Relaxed point defects in MgCdSi2P4 (I-4)

Each is one defect in a periodic cell, named by the atoms that it adds and removes. Nearby atoms may have rearranged, and its site needn't be the most stable one. Unless it was free, the lattice is the bulk crystal's, which may come from another functional.

Rh in place of one Si atom (Cd6Mg6P24RhSi11, charge +1), relaxed in r2SCAN:
48
Lattice="-8.5529 2.851 -5.1773 -2.851 8.5529 5.1773 2.851 8.5529 -5.1773" pbc="T T T"
Cd -5.729 8.57 -7.779
Cd -5.707 14.263 -7.759
P -4.249 10.227 -6.485
P -7.159 12.576 -6.462
P -7.138 6.906 -6.443
Mg -8.552 2.865 -5.176
Mg -2.882 8.543 -5.201
Mg -8.562 8.563 -5.151
Si -5.723 11.379 -5.221
Mg -8.555 14.233 -5.162
Si -5.715 5.747 -5.147
P -6.866 4.263 -3.91
P -4.526 7.16 -3.882
P 1.154 7.162 -3.925
P -1.175 9.932 -3.943
P -6.859 9.966 -3.894
P -4.546 12.817 -3.935
P -6.845 15.705 -3.929
Si -5.692 2.873 -2.592
Cd -2.855 5.712 -2.569
Si -0.022 8.549 -2.586
Si -5.678 8.576 -2.577
Cd -8.542 11.411 -2.595
Cd -2.822 11.387 -2.611
Rh -5.706 14.255 -2.62
P -1.405 1.69 -1.257
P -4.299 4.039 -1.256
P -7.098 7.394 -1.291
P -1.409 7.382 -1.257
P -10.001 9.747 -1.276
P -4.273 9.75 -1.261
P -7.105 13.126 -1.255
P -1.402 13.07 -1.279
P -4.29 15.39 -1.291
Si -2.857 2.86 -0.001
Mg -5.697 5.739 0.008
Si -8.522 8.595 -0.042
Si -2.842 8.565 0.011
Mg -5.663 11.42 0.004
Si -2.832 14.221 0.023
P -1.691 4.292 1.284
P -4.015 7.12 1.288
P -7.372 10.023 1.268
P -1.683 10.009 1.303
P -4.016 12.817 1.301
Si -2.848 5.705 2.591
Cd -5.69 8.589 2.579
Si -2.848 11.412 2.613

Rh in place of one Si atom (Cd6Mg6P24RhSi11, charge +3), relaxed in r2SCAN:
48
Lattice="-8.5529 2.851 -5.1773 -2.851 8.5529 5.1773 2.851 8.5529 -5.1773" pbc="T T T"
Cd -5.76 8.584 -7.782
Cd -5.71 14.229 -7.784
P -7.138 6.9 -6.472
P -4.255 10.222 -6.507
P -7.17 12.588 -6.449
Mg -8.552 2.854 -5.173
Si -5.739 5.749 -5.153
Mg -2.872 8.558 -5.238
Si -5.741 11.342 -5.239
Si -0.016 11.415 -5.169
Mg -8.574 14.227 -5.133
Mg -2.84 14.261 -5.149
P -6.861 4.25 -3.926
P -4.505 7.157 -3.928
P 1.143 7.174 -3.927
P -6.857 9.937 -3.896
P -1.185 9.927 -3.943
P -4.588 12.765 -3.892
P -6.823 15.723 -3.905
Si -5.699 2.874 -2.596
Cd -2.875 5.702 -2.57
Si -5.66 8.536 -2.582
Si -0.034 8.547 -2.575
Cd -8.565 11.355 -2.626
Cd -2.784 11.365 -2.576
Rh -5.711 14.24 -2.633
Si 0.016 14.245 -2.567
P -4.311 4.033 -1.257
P -7.1 7.362 -1.306
P -1.418 7.363 -1.258
P -9.998 9.735 -1.257
P -4.276 9.729 -1.269
P -7.133 13.138 -1.294
P -1.403 13.071 -1.275
P -4.277 15.351 -1.329
P -1.401 1.7 -1.233
Si -8.496 8.592 -0.054
Mg -0.02 5.685 0.018
Si -2.842 8.544 0.021
Mg -5.678 11.392 -0.015
Si -2.827 14.214 0.038
P -1.697 4.285 1.294
P -4.014 7.096 1.298
P -7.369 10.002 1.289
P -1.697 9.998 1.312
P -4.03 12.81 1.282
Cd -5.65 8.618 2.568
Si -2.861 11.401 2.618

Rh in place of one Si atom (Cd6Mg6P24RhSi11, charge -3), relaxed in r2SCAN:
48
Lattice="-8.5529 2.851 -5.1773 -2.851 8.5529 5.1773 2.851 8.5529 -5.1773" pbc="T T T"
Mg -5.731 11.425 -10.268
Cd -5.527 8.358 -7.926
Si -2.845 11.373 -7.733
Cd -5.735 14.292 -7.667
P -4.237 10.109 -6.511
P -7.152 12.504 -6.457
P -7.053 6.851 -6.419
Mg -8.528 8.525 -5.189
Si -5.658 11.311 -5.245
Si -5.63 5.61 -5.132
Mg -2.817 8.586 -5.079
Si 0.003 11.427 -5.146
Mg -3.001 14.281 -5.147
P -6.722 15.594 -4.173
P -4.727 12.862 -4.035
P -4.538 7.153 -3.868
P -6.883 9.951 -3.921
P -6.888 4.269 -3.807
P 1.183 7.094 -3.835
P -1.164 10.027 -3.818
Cd -3 11.558 -2.697
Cd -2.876 5.686 -2.572
Si -0.01 8.534 -2.589
Si -5.701 8.582 -2.596
Cd -8.462 11.523 -2.573
Rh -5.775 14.274 -2.577
Si -0.055 14.317 -2.577
Cd -2.921 17.056 -2.448
P -10.054 9.883 -1.354
P -1.421 7.374 -1.252
P -7.133 7.492 -1.28
P -4.274 9.777 -1.289
P -1.48 13.133 -1.28
P -1.392 1.701 -1.239
P -4.327 4.037 -1.202
P -4.398 15.477 -1.161
P -7.018 12.99 -1.123
Si -8.643 8.677 -0.068
Mg 0.023 11.438 -0.096
Si -2.866 8.584 -0.001
Si -2.924 14.337 0.014
Mg -5.682 11.364 0.118
P -1.697 4.338 1.312
P -4.084 7.148 1.26
P -7.39 9.976 1.315
P -1.662 10.033 1.254
P -3.994 12.813 1.336
Si -2.803 11.417 2.627

Rh in place of one Si atom (Cd6Mg6P24RhSi11, charge -2, atomic moments summing to 1.9 μB), relaxed in r2SCAN:
48
Lattice="-8.5529 2.851 -5.1773 -2.851 8.5529 5.1773 2.851 8.5529 -5.1773" pbc="T T T"
Mg -5.708 11.402 -10.324
Cd -5.64 8.474 -7.821
Si -2.844 11.371 -7.756
Cd -5.743 14.272 -7.686
P -4.219 10.142 -6.475
P -7.139 6.87 -6.426
P -7.143 12.521 -6.42
Mg -2.822 8.484 -5.168
Mg -8.553 8.558 -5.175
Si -5.629 11.352 -5.202
Mg -2.901 14.243 -5.178
Mg -8.529 14.268 -5.203
Si -5.737 5.636 -5.143
P -4.535 12.804 -3.969
P -6.863 15.669 -4.011
P -4.574 7.134 -3.894
P 1.208 7.12 -3.853
P -1.144 9.943 -3.903
P -6.863 9.96 -3.913
P -6.922 4.247 -3.817
Cd -2.868 11.421 -2.669
Cd -2.857 5.696 -2.625
Si 0.017 8.534 -2.586
Si -5.71 8.56 -2.586
Cd -8.521 11.465 -2.582
Rh -5.708 14.253 -2.599
Cd -2.885 17.089 -2.542
P -1.389 1.678 -1.275
P -4.283 4.021 -1.271
P -7.126 7.424 -1.265
P -1.422 7.379 -1.28
P -10.018 9.794 -1.334
P -4.291 9.754 -1.282
P -1.416 13.078 -1.293
P -7.149 13.09 -1.215
P -4.261 15.415 -1.23
Si -2.843 2.843 -0.007
Si -8.621 8.594 -0.033
Si -2.865 8.569 -0.013
Mg -5.717 11.447 -0.014
Si -2.822 14.294 0.001
P -1.693 4.301 1.28
P -4.042 7.117 1.251
P -7.385 9.999 1.255
P -1.684 10.016 1.254
P -3.99 12.815 1.267
Si -2.874 5.719 2.583
Si -2.838 11.415 2.592

Rh in place of one Si atom (Cd6Mg6P24RhSi11, atomic moments summing to 0.6 μB), relaxed in r2SCAN:
48
Lattice="-8.5529 2.851 -5.1773 -2.851 8.5529 5.1773 2.851 8.5529 -5.1773" pbc="T T T"
Cd -5.658 8.54 -7.8
Cd -5.72 14.261 -7.728
P -7.132 6.895 -6.482
P -4.241 10.221 -6.462
P -7.174 12.56 -6.452
Si -5.738 5.683 -5.194
Mg -2.851 8.522 -5.219
Mg 2.843 8.57 -5.167
Si -5.731 11.368 -5.205
Mg -8.532 14.248 -5.147
Mg -2.895 14.269 -5.132
P -6.894 4.264 -3.883
P -4.54 7.127 -3.94
P 1.186 7.146 -3.894
P -6.882 9.924 -3.921
P -1.174 9.939 -3.935
P -4.612 12.832 -3.924
P -6.795 15.652 -3.922
Si -5.7 2.873 -2.582
Cd -2.87 5.698 -2.606
Si -5.695 8.532 -2.613
Si -0.018 8.541 -2.593
Cd -8.617 11.334 -2.622
Cd -2.866 11.404 -2.642
Si -0.01 14.246 -2.582
Rh -5.697 14.249 -2.513
P -1.381 1.722 -1.263
P -7.104 7.392 -1.279
P -1.423 7.368 -1.283
P -4.293 9.721 -1.301
P -7.207 13.026 -1.331
P -1.412 13.054 -1.284
P -4.195 15.478 -1.33
P -4.306 4.053 -1.249
P -10.031 9.717 -1.248
Mg -5.688 11.429 -0.063
Si -2.859 2.863 -0.005
Mg -0.019 5.682 -0.016
Si -2.863 8.549 -0.021
Si -8.529 8.583 -0.01
Si -2.818 14.268 -0.008
P -4.023 12.829 1.242
P -1.693 4.289 1.287
P -4.022 7.112 1.279
P -7.371 10.047 1.263
P -1.702 9.998 1.263
Cd -5.648 8.645 2.57
Si -2.851 11.43 2.566

Rh in place of one Si atom (Cd6Mg6P24RhSi11, charge +2, atomic moments summing to 0.6 μB), relaxed in r2SCAN:
48
Lattice="-8.5529 2.851 -5.1773 -2.851 8.5529 5.1773 2.851 8.5529 -5.1773" pbc="T T T"
Cd -5.747 8.584 -7.775
P -7.141 6.907 -6.459
P -4.25 10.229 -6.494
P -7.163 12.594 -6.452
Mg -8.552 2.865 -5.177
Mg -8.563 8.557 -5.152
Mg -2.874 8.558 -5.215
Si -5.735 11.364 -5.232
Si -5.731 5.758 -5.147
Mg -8.566 14.238 -5.148
P -6.865 4.262 -3.919
P -4.509 7.16 -3.904
P 1.149 7.175 -3.925
P -1.17 9.932 -3.94
P -6.85 9.955 -3.889
P -4.571 12.796 -3.912
P -6.833 15.721 -3.916
Si -5.695 2.885 -2.59
Cd -8.559 5.701 -2.595
Cd -2.86 5.713 -2.563
Si -5.668 8.554 -2.577
Si -0.023 8.552 -2.573
Cd -8.553 11.381 -2.613
Cd -2.794 11.377 -2.592
Rh -5.706 14.255 -2.625
P -4.301 4.042 -1.252
P -7.098 7.378 -1.293
P -1.409 7.378 -1.252
P -9.998 9.742 -1.263
P -4.275 9.744 -1.268
P -7.12 13.144 -1.276
P -1.4 13.079 -1.282
P -4.28 15.375 -1.308
P -1.405 1.7 -1.246
Si -2.859 2.867 0.005
Mg -5.688 5.729 0.021
Si -8.503 8.6 -0.047
Si -2.841 8.562 0.015
Mg -5.671 11.408 -0.007
Si -2.824 14.222 0.032
P -1.69 4.295 1.288
P -4.014 7.118 1.291
P -7.374 10.024 1.281
P -1.687 10.01 1.309
P -4.026 12.821 1.288
Si -2.839 5.707 2.594
Cd -5.67 8.614 2.568
Si -2.858 11.411 2.613

Cu in place of one Cd atom (Cd11CuMg12P48Si24, charge -1), relaxed in r2SCAN:
96
Lattice="-5.7019 5.7019 -10.3545 -8.5529 -8.5529 -5.1773 -8.5529 8.5529 5.1773" pbc="T T T"
Mg -14.241 -2.794 -15.469
P -12.692 -1.312 -14.129
Cu -14.26 0.004 -12.944
P -12.947 1.57 -11.761
P -12.808 -4.006 -11.623
P -18.502 1.687 -11.622
Mg -11.408 -5.694 -10.361
Si -14.272 -2.806 -10.395
Mg -17.045 -0.018 -10.422
Mg -11.467 0.022 -10.422
Si -14.238 2.808 -10.391
Si -19.957 2.864 -10.365
Si -8.568 2.847 -10.344
P -9.721 -4.299 -9.084
P -13.085 -1.404 -9.077
P -15.432 1.412 -9.074
P -9.748 1.385 -9.095
P -18.824 4.332 -9.088
P -13.08 4.274 -9.098
P -7.39 4.299 -9.087
P -15.424 7.109 -9.084
P -9.713 7.1 -9.093
Cd -11.402 -2.844 -7.768
Si -14.254 0.006 -7.769
Si -8.562 -0.009 -7.768
Cd -17.125 2.871 -7.789
Cd -11.381 2.867 -7.762
Cd -5.702 2.869 -7.769
Si -14.249 5.689 -7.782
Si -8.501 5.749 -7.754
Si -20.009 5.758 -7.784
Cd -17.124 8.557 -7.773
Cd -11.38 8.554 -7.771
P -7.015 6.982 -6.587
P -9.969 -6.881 -6.459
P -12.838 1.171 -6.451
P -7.15 1.169 -6.459
P -15.662 4.531 -6.458
P -18.564 6.876 -6.453
P -12.841 6.864 -6.464
P -15.656 -1.172 -6.444
P -9.939 -1.191 -6.429
P -9.918 4.556 -6.445
P -15.669 10.237 -6.45
Mg -14.243 -2.856 -5.179
Si -17.106 0.003 -5.179
Si -11.397 -0.012 -5.18
Si -5.708 -0.002 -5.176
Mg -14.252 2.851 -5.182
Mg -8.548 2.852 -5.165
Si -17.114 5.703 -5.188
Si -11.388 5.704 -5.182
Mg -14.253 8.55 -5.189
Si -11.366 -5.688 -5.14
Mg -8.576 -2.915 -5.111
P -12.542 -1.477 -3.908
P -6.879 -1.453 -3.908
P -15.927 1.438 -3.903
P -10.242 1.443 -3.895
P -4.534 1.447 -3.904
P -12.567 4.261 -3.907
P -6.865 4.279 -3.917
P -15.94 7.146 -3.914
P -10.217 7.164 -3.927
P -12.574 9.966 -3.912
P -10.131 -4.391 -3.774
Si -11.354 -2.9 -2.602
Si -5.759 -2.901 -2.578
Cd -14.235 -0.023 -2.593
Cd -8.554 -0.012 -2.582
Cd -2.877 -0.018 -2.571
Si -17.106 2.844 -2.585
Si -11.416 2.849 -2.576
Si -5.692 2.872 -2.59
Cd -14.263 5.698 -2.59
Cd -8.552 5.707 -2.599
Si -11.396 8.561 -2.602
P -10 -1.693 -1.263
P -4.334 -1.722 -1.27
P -12.831 1.681 -1.257
P -7.104 1.694 -1.277
P -15.702 4.021 -1.28
P -10.002 4.029 -1.273
P -4.271 4.023 -1.263
P -12.809 7.39 -1.285
P -9.997 9.729 -1.278
Mg -11.41 -0.004 -0.008
Mg -5.699 -0.004 -0.001
Si -14.302 2.832 0.037
Si -8.552 2.859 0.001
Mg -11.417 5.705 0.005
P -13.102 4.299 1.26
P -7.383 4.303 1.283
P -9.729 7.112 1.272
Si -8.559 5.715 2.598
P -7.163 6.894 3.92

Cu in place of one Cd atom (Cd11CuMg12P48Si24, charge +1), relaxed in r2SCAN:
96
Lattice="-5.7019 5.7019 -10.3545 -8.5529 -8.5529 -5.1773 -8.5529 8.5529 5.1773" pbc="T T T"
Mg -14.258 -2.812 -15.449
P -12.66 -1.336 -14.061
Cu -14.253 0.009 -12.939
P -12.912 1.601 -11.817
P -12.795 -4.044 -11.622
P -18.53 1.696 -11.61
Si -14.224 -2.811 -10.415
Mg -17.07 0.003 -10.422
Mg -11.439 0.007 -10.422
Si -14.272 2.818 -10.413
Si -8.568 2.83 -10.354
Si -19.974 2.873 -10.336
Mg -17.109 5.726 -10.333
P -9.71 -4.296 -9.076
P -13.073 -1.393 -9.095
P -15.428 1.401 -9.097
P -9.749 1.382 -9.088
P -18.807 4.33 -9.08
P -13.065 4.26 -9.127
P -7.401 4.281 -9.084
P -15.402 7.107 -9.083
P -9.749 7.095 -9.085
Cd -11.393 -2.841 -7.775
Si -14.25 0.004 -7.772
Si -8.568 -0.021 -7.754
Cd -5.711 2.846 -7.769
Cd -17.106 2.868 -7.781
Cd -11.385 2.859 -7.756
Si -14.241 5.67 -7.79
Si -8.549 5.712 -7.786
Cd -17.088 8.546 -7.766
Cd -11.41 8.563 -7.761
Si -19.963 5.713 -7.731
P -7.041 6.964 -6.641
P -15.653 4.528 -6.457
P -12.836 6.847 -6.472
P -9.948 -6.876 -6.427
P -15.65 -1.162 -6.439
P -9.951 -1.199 -6.406
P -12.839 1.166 -6.447
P -7.165 1.179 -6.447
P -9.919 4.542 -6.428
P -18.535 6.874 -6.442
P -15.658 10.237 -6.446
Si -17.097 0.013 -5.168
Si -11.403 -0.006 -5.162
Si -5.698 0.018 -5.189
Mg -19.936 2.841 -5.16
Mg -14.248 2.851 -5.176
Si -17.089 5.7 -5.169
Si -11.39 5.705 -5.177
Mg -14.243 8.539 -5.195
Si -11.368 -5.723 -5.112
Mg -8.554 -2.888 -5.093
Mg -8.548 2.852 -5.129
P -12.556 -1.47 -3.896
P -6.865 -1.424 -3.906
P -10.258 1.448 -3.872
P -15.926 1.452 -3.891
P -4.53 1.454 -3.894
P -12.574 4.268 -3.9
P -6.844 4.307 -3.922
P -15.927 7.153 -3.899
P -10.207 7.16 -3.926
P -12.576 9.957 -3.905
P -10.151 -4.361 -3.701
Si -5.707 -2.859 -2.619
Cd -14.246 -0.008 -2.585
Cd -8.542 0.024 -2.583
Cd -2.862 0.001 -2.57
Si -17.098 2.855 -2.57
Si -11.433 2.862 -2.56
Si -5.66 2.896 -2.584
Cd -14.254 5.706 -2.577
Cd -8.547 5.714 -2.584
Si -11.381 8.567 -2.597
Si -11.393 -2.853 -2.548
P -10.003 -1.651 -1.265
P -4.325 -1.708 -1.264
P -7.099 1.736 -1.29
P -9.999 4.029 -1.272
P -12.799 7.398 -1.283
P -9.981 9.736 -1.279
P -12.849 1.684 -1.228
P -15.705 4.034 -1.246
P -4.244 4.04 -1.226
Mg -5.72 0.013 -0.04
Si -8.549 2.874 0.01
Mg -11.393 5.723 -0.011
Mg -5.702 5.7 0.014
Si -14.287 2.875 0.066
P -13.06 4.308 1.273
P -7.39 4.317 1.297
P -9.729 7.126 1.279
Si -8.562 5.734 2.608
P -7.16 6.909 3.938

Cu in place of one Cd atom (Cd11CuMg12P48Si24, atomic moments summing to 0.6 μB), relaxed in r2SCAN:
96
Lattice="-5.7019 5.7019 -10.3545 -8.5529 -8.5529 -5.1773 -8.5529 8.5529 5.1773" pbc="T T T"
Mg -14.248 -2.802 -15.458
P -12.665 -1.329 -14.094
Cu -14.256 0.008 -12.941
P -12.921 1.597 -11.796
P -12.797 -4.029 -11.623
P -18.512 1.693 -11.618
Si -14.243 -2.811 -10.409
Mg -17.056 -0.009 -10.427
Mg -11.452 0.014 -10.431
Si -14.254 2.817 -10.406
Si -19.964 2.867 -10.357
Si -8.567 2.836 -10.348
P -9.713 -4.298 -9.078
P -13.078 -1.395 -9.092
P -15.432 1.411 -9.09
P -9.753 1.383 -9.094
P -18.816 4.332 -9.091
P -13.072 4.265 -9.114
P -7.391 4.288 -9.088
P -15.411 7.11 -9.088
P -9.734 7.101 -9.091
Cd -11.394 -2.836 -7.778
Si -14.253 0.008 -7.774
Si -8.562 -0.015 -7.766
Cd -17.119 2.867 -7.787
Cd -11.38 2.866 -7.76
Cd -5.701 2.853 -7.773
Si -19.978 5.729 -7.754
Si -14.246 5.681 -7.789
Si -8.533 5.723 -7.782
Cd -17.1 8.554 -7.768
Cd -11.398 8.56 -7.765
P -7.034 6.959 -6.621
P -12.84 1.173 -6.456
P -7.156 1.173 -6.456
P -15.655 4.524 -6.464
P -12.837 6.852 -6.469
P -9.963 -6.881 -6.444
P -15.652 -1.168 -6.447
P -9.945 -1.193 -6.422
P -9.916 4.55 -6.434
P -18.545 6.874 -6.45
P -15.661 10.239 -6.445
Mg -14.249 -2.854 -5.178
Si -17.097 0.009 -5.177
Si -11.402 -0.006 -5.179
Si -5.698 0.011 -5.183
Mg -19.942 2.847 -5.174
Mg -14.249 2.851 -5.18
Si -17.099 5.696 -5.184
Si -11.391 5.699 -5.178
Mg -14.249 8.542 -5.193
Si -11.371 -5.705 -5.129
Mg -8.566 -2.898 -5.103
Mg -8.547 2.849 -5.148
P -12.55 -1.473 -3.911
P -6.871 -1.436 -3.911
P -15.922 1.444 -3.896
P -10.254 1.445 -3.886
P -4.526 1.455 -3.898
P -12.573 4.263 -3.899
P -6.857 4.298 -3.923
P -15.936 7.145 -3.911
P -10.209 7.16 -3.932
P -12.571 9.96 -3.915
P -10.151 -4.37 -3.737
Si -11.378 -2.865 -2.573
Si -5.723 -2.873 -2.608
Cd -14.238 -0.018 -2.591
Cd -8.548 0.01 -2.587
Cd -2.869 -0.014 -2.573
Si -17.101 2.846 -2.577
Si -11.425 2.854 -2.566
Si -5.676 2.887 -2.59
Cd -14.259 5.703 -2.584
Cd -8.551 5.71 -2.592
Si -11.386 8.562 -2.604
P -10.001 -1.668 -1.263
P -4.329 -1.717 -1.264
P -7.1 1.715 -1.285
P -15.705 4.03 -1.264
P -10.003 4.032 -1.273
P -4.252 4.038 -1.253
P -12.802 7.395 -1.286
P -9.987 9.729 -1.282
P -12.844 1.682 -1.24
Mg -11.408 0.013 0.005
Mg -5.71 0.005 -0.022
Si -8.55 2.871 0.002
Mg -11.398 5.72 -0.003
Si -14.293 2.86 0.052
P -13.072 4.306 1.263
P -7.383 4.313 1.287
P -9.722 7.122 1.275
Si -8.558 5.724 2.603
P -7.159 6.905 3.928
